Relaxed surfaces of Nd6DySe8 (Fm-3m)

Miller indices refer to the conventional cell with roughly a = 11.9 Å. A slab's termination, or an adsorbate's site, needn't be the most stable one. Unless it was free, the lattice is the bulk crystal's, which may come from another functional.

A (100) slab (2 Dy, 12 Nd and 16 Se atoms), relaxed in RPBE with the first 15 atoms held:
30
Lattice="8.4965 0 0 0 8.4965 0 0 0 24.5953" pbc="T T F"
Nd 4.248 0 10.827
Se 2.169 2.169 10.827
Se 6.327 2.169 10.827
Nd 0 4.248 10.827
Dy 4.248 4.248 10.827
Se 2.169 6.327 10.827
Se 6.327 6.327 10.827
Se 4.248 0 13.831
Nd 2.124 2.124 13.831
Nd 6.372 2.124 13.831
Se 0 4.248 13.831
Se 4.248 4.248 13.768
Nd 2.124 6.372 13.831
Nd 6.372 6.372 13.831
Se 0 0 13.895
Se 0 0 7.38
Se 4.248 0 7.65
Se 0 4.248 7.65
Se 4.248 4.248 7.714
Nd 2.121 2.121 8.007
Nd 6.376 2.121 8.007
Nd 2.121 6.376 8.007
Nd 6.376 6.376 8.007
Dy 0 0 16.656
Nd 4.248 0 16.663
Nd 0 4.248 16.663
Se 2.03 2.03 16.918
Se 6.467 2.03 16.918
Se 2.03 6.467 16.918
Se 6.467 6.467 16.918

A (100) slab (2 Dy, 12 Nd and 16 Se atoms), relaxed in RPBE with the first 15 atoms held:
30
Lattice="8.4965 0 0 0 8.4965 0 0 0 24.5953" pbc="T T F"
Se 2.03 2.03 6.427
Se 6.467 2.03 6.427
Se 2.03 6.467 6.427
Se 6.467 6.467 6.427
Dy 0 0 6.689
Nd 4.248 0 6.683
Nd 0 4.248 6.683
Se 0 0 9.45
Se 4.248 0 9.514
Nd 2.124 2.124 9.514
Nd 6.372 2.124 9.514
Se 0 4.248 9.514
Nd 2.124 6.372 9.514
Nd 6.372 6.372 9.514
Se 4.248 4.248 9.577
Nd 4.248 0 12.506
Se 2.141 2.141 12.461
Se 6.355 2.141 12.461
Nd 0 4.248 12.506
Se 2.141 6.355 12.461
Se 6.355 6.355 12.461
Dy 4.248 4.248 12.564
Nd 2.123 2.123 15.287
Nd 6.374 2.123 15.287
Nd 2.123 6.374 15.287
Nd 6.374 6.374 15.287
Se 4.248 4.248 15.635
Se 4.248 0 15.665
Se 0 4.248 15.665
Se 0 0 15.905

A (100) slab with H added as an adsorbate (2 Dy, 1 H, 12 Nd and 16 Se atoms), relaxed in RPBE with the first 15 atoms held:
31
Lattice="8.4965 0 0 0 8.4965 0 0 0 24.5953" pbc="T T F"
Se 2.03 2.03 6.427
Se 6.467 2.03 6.427
Se 2.03 6.467 6.427
Se 6.467 6.467 6.427
Dy 0 0 6.689
Nd 4.248 0 6.683
Nd 0 4.248 6.683
Se 0 0 9.45
Se 4.248 0 9.514
Nd 2.124 2.124 9.514
Nd 6.372 2.124 9.514
Se 0 4.248 9.514
Nd 2.124 6.372 9.514
Nd 6.372 6.372 9.514
Se 4.248 4.248 9.577
Nd 4.242 0 12.486
Se 6.367 2.141 12.45
Nd 0.018 4.248 12.458
Dy 4.237 4.248 12.515
Se 6.367 6.356 12.45
Se 2.168 2.156 12.584
Se 2.168 6.341 12.584
Nd 6.438 1.991 15.271
Nd 6.438 6.505 15.271
Se 4.513 4.248 15.398
Nd 2.148 2.377 15.546
Se 8.328 4.248 15.473
Nd 2.148 6.12 15.546
Se 4.196 0 15.689
Se 0.082 0 16.027
H 2.212 4.248 16.921

A (100) slab with H added as an adsorbate (2 Dy, 1 H, 12 Nd and 16 Se atoms), relaxed in RPBE with the first 15 atoms held:
31
Lattice="8.4965 0 0 0 8.4965 0 0 0 24.5953" pbc="T T F"
Se 0 0 6.13
Se 4.248 0 6.4
Se 0 4.248 6.4
Se 4.248 4.248 6.464
Nd 2.121 2.121 6.757
Nd 6.376 2.121 6.757
Nd 2.121 6.376 6.757
Nd 6.376 6.376 6.757
Nd 4.248 0 9.577
Se 2.169 2.169 9.577
Se 6.327 2.169 9.577
Nd 0 4.248 9.577
Dy 4.248 4.248 9.577
Se 2.169 6.327 9.577
Se 6.327 6.327 9.577
Se 0 0 12.532
Nd 2.16 2.185 12.518
Nd 6.337 2.185 12.518
Nd 2.16 6.312 12.518
Nd 6.337 6.312 12.518
Se 4.248 0 12.575
Se 0 4.249 12.641
Se 4.248 4.248 12.576
Dy 0 0 15.312
Nd 4.248 0.001 15.416
Se 2.034 2.004 15.58
Se 6.462 2.004 15.58
Se 2.035 6.493 15.579
Se 6.462 6.493 15.579
Nd 0 4.25 15.921
H 0 4.259 17.992

A (100) slab with H added as an adsorbate (2 Dy, 1 H, 12 Nd and 16 Se atoms), relaxed in RPBE with the first 15 atoms held:
31
Lattice="8.4965 0 0 0 8.4965 0 0 0 24.5953" pbc="T T F"
Se 0 0 6.13
Se 4.248 0 6.4
Se 0 4.248 6.4
Se 4.248 4.248 6.464
Nd 2.121 2.121 6.757
Nd 6.376 2.121 6.757
Nd 2.121 6.376 6.757
Nd 6.376 6.376 6.757
Nd 4.248 0 9.577
Se 2.169 2.169 9.577
Se 6.327 2.169 9.577
Nd 0 4.248 9.577
Dy 4.248 4.248 9.577
Se 2.169 6.327 9.577
Se 6.327 6.327 9.577
Se 4.248 4.248 12.508
Se 0 0 12.58
Se 4.248 0 12.59
Nd 2.125 2.125 12.554
Nd 6.371 2.125 12.554
Se 0 4.248 12.59
Nd 2.125 6.371 12.554
Nd 6.371 6.371 12.554
Nd 4.248 0 15.448
Nd 0 4.248 15.448
Se 2.065 2.065 15.572
Se 6.431 2.065 15.572
Se 2.065 6.431 15.572
Se 6.431 6.431 15.572
Dy 0 0 15.781
H 0 0 17.788

A (100) slab with H added as an adsorbate (2 Dy, 1 H, 12 Nd and 16 Se atoms), relaxed in RPBE with the first 15 atoms held:
31
Lattice="8.4965 0 0 0 8.4965 0 0 0 24.5953" pbc="T T F"
Se 0 0 6.13
Se 4.248 0 6.4
Se 0 4.248 6.4
Se 4.248 4.248 6.464
Nd 2.121 2.121 6.757
Nd 6.376 2.121 6.757
Nd 2.121 6.376 6.757
Nd 6.376 6.376 6.757
Nd 4.248 0 9.577
Se 2.169 2.169 9.577
Se 6.327 2.169 9.577
Nd 0 4.248 9.577
Dy 4.248 4.248 9.577
Se 2.169 6.327 9.577
Se 6.327 6.327 9.577
Nd 6.34 2.071 12.53
Se 4.39 4.248 12.481
Se 8.318 4.248 12.471
Nd 6.34 6.425 12.53
Se 0.091 0 12.554
Se 4.151 0 12.597
Nd 2.163 2.338 12.672
Nd 2.163 6.159 12.672
H 1.996 4.248 13.971
Dy 0.043 0 15.337
Nd 0.217 4.248 15.326
Nd 4.316 0 15.442
Se 6.538 2.035 15.598
Se 6.538 6.461 15.598
Se 2.083 1.948 15.78
Se 2.083 6.549 15.78

A (100) slab (2 Dy, 12 Nd and 16 Se atoms), relaxed in RPBE with the first 15 atoms held:
30
Lattice="8.4965 0 0 0 8.4965 0 0 0 24.5953" pbc="T T F"
Se 0 0 6.13
Se 4.248 0 6.4
Se 0 4.248 6.4
Se 4.248 4.248 6.464
Nd 2.121 2.121 6.757
Nd 6.376 2.121 6.757
Nd 2.121 6.376 6.757
Nd 6.376 6.376 6.757
Nd 4.248 0 9.577
Se 2.169 2.169 9.577
Se 6.327 2.169 9.577
Nd 0 4.248 9.577
Dy 4.248 4.248 9.577
Se 2.169 6.327 9.577
Se 6.327 6.327 9.577
Se 0 0 12.515
Se 4.248 0 12.549
Nd 2.175 2.177 12.526
Nd 6.321 2.177 12.526
Se 0 4.248 12.549
Nd 2.175 6.319 12.526
Nd 6.321 6.319 12.526
Se 4.248 4.248 12.576
Dy 0 0 15.284
Nd 4.248 0 15.374
Nd 0 4.248 15.374
Se 2.025 2.025 15.611
Se 6.472 2.025 15.611
Se 2.025 6.471 15.611
Se 6.472 6.471 15.611

A (100) slab (2 Dy, 12 Nd and 16 Se atoms), relaxed in r2SCAN+rVV10 with the first 15 atoms held:
30
Lattice="8.3625 0 0 0 8.3625 0 0 0 24.4427" pbc="T T F"
Nd 4.181 0 10.77
Se 2.128 2.128 10.77
Se 6.234 2.128 10.77
Nd 0 4.181 10.77
Dy 4.181 4.181 10.77
Se 2.128 6.234 10.77
Se 6.234 6.234 10.77
Se 4.181 0 13.726
Nd 2.091 2.091 13.726
Nd 6.272 2.091 13.726
Se 0 4.181 13.726
Se 4.181 4.181 13.673
Nd 2.091 6.272 13.726
Nd 6.272 6.272 13.726
Se 0 0 13.779
Se 0 0 7.428
Se 4.181 0 7.646
Se 0 4.181 7.646
Se 4.181 4.181 7.729
Nd 2.086 2.086 7.978
Nd 6.277 2.086 7.978
Nd 2.086 6.277 7.978
Nd 6.277 6.277 7.978
Dy 0 0 16.515
Nd 4.181 0 16.533
Nd 0 4.181 16.533
Se 2.003 2.003 16.763
Se 6.359 2.003 16.763
Se 2.003 6.359 16.763
Se 6.359 6.359 16.763
